Relaxed structures: CdSe/MgS0.375Se0.625 on InP(001)

Each layer is strained to the substrate's lattice, and an alloy is one quasirandom cell.

A superlattice of the two layers (Cd24Mg24S11Se37), relaxed in r2SCAN:
96
Lattice="8.3226 0 0 0 8.3226 0 0 0 36.5506" pbc="T T T"
Cd 4.145 0.003 0.719
Cd 4.145 4.158 0.719
Cd 0.017 0.044 0.755
Cd 0.017 4.117 0.755
Se 6.231 0.008 2.342
Se 6.231 4.153 2.342
Se 2.092 0.008 2.375
Se 2.092 4.153 2.375
Cd 2.09 2.081 4.002
Cd 6.233 2.081 3.979
Cd 2.081 6.242 3.984
Cd 6.241 6.242 3.962
Se 4.168 2.081 5.62
Se 8.316 2.081 5.603
Se 4.167 6.242 5.6
Se 8.316 6.242 5.597
Cd 4.162 4.167 7.234
Cd 8.321 4.163 7.228
Cd 4.162 8.317 7.234
Cd 8.321 8.321 7.228
Se 2.078 4.162 8.855
Se 6.244 4.162 8.854
Se 2.079 8.322 8.855
Se 6.244 8.322 8.854
Cd 2.081 2.081 10.482
Cd 6.242 2.081 10.477
Cd 2.081 6.242 10.482
Cd 6.242 6.242 10.478
Se 4.165 2.081 12.105
Se 8.319 2.081 12.105
Se 4.164 6.242 12.105
Se 8.319 6.242 12.102
Cd 4.171 0 13.732
Cd 4.171 4.161 13.732
Cd 8.313 4.163 13.729
Cd 8.313 8.321 13.729
Se 2.079 4.166 15.337
Se 2.079 8.318 15.337
Se 6.244 4.166 15.372
Se 6.244 8.318 15.372
Cd 2.067 2.081 16.95
Cd 6.257 2.081 16.994
Cd 2.08 6.242 16.965
Cd 6.243 6.242 17.012
Se 0.023 2.081 18.618
Se 4.14 2.081 18.583
Se 0.023 6.242 18.622
Se 4.139 6.242 18.617
Mg 0.073 0 20.109
Mg 4.092 0.017 20.08
Mg 4.092 4.145 20.08
Mg 0.073 4.161 20.109
S 2.094 0.013 21.522
Se 6.232 0.014 21.5
S 2.094 4.149 21.522
Se 6.232 4.147 21.5
Mg 2.14 6.242 22.85
Mg 2.085 2.081 22.902
Mg 6.24 2.081 23.003
Mg 6.183 6.242 22.954
S 0.025 2.081 24.289
S 4.137 2.081 24.292
Se 0.027 6.242 24.316
S 4.135 6.242 24.301
Mg 4.153 0.004 25.64
Mg 4.153 4.157 25.64
Mg 0.006 0.075 25.716
Mg 0.006 4.087 25.716
Se 2.104 0.024 27.169
Se 6.217 0.025 27.171
Se 2.104 4.137 27.169
Se 6.217 4.136 27.171
Mg 2.082 6.242 28.619
Mg 6.239 6.242 28.644
Mg 2.149 2.081 28.688
Mg 6.171 2.081 28.719
Se 0.018 2.081 30.12
S 4.141 2.081 30.123
Se 0.016 6.242 30.128
Se 4.143 6.242 30.13
Mg 4.096 0.071 31.546
Mg 4.096 4.09 31.546
Mg 0.067 0.004 31.621
Mg 0.067 4.157 31.621
S 2.107 0.026 32.999
Se 6.217 0.026 32.991
S 2.107 4.135 32.999
Se 6.217 4.135 32.991
Mg 2.165 6.242 34.305
Mg 2.086 2.081 34.397
Mg 6.157 6.242 34.427
Mg 6.239 2.081 34.511
Se 0.031 6.242 35.741
S 0.031 2.081 35.766
S 4.133 2.081 35.778
S 4.127 6.242 35.779
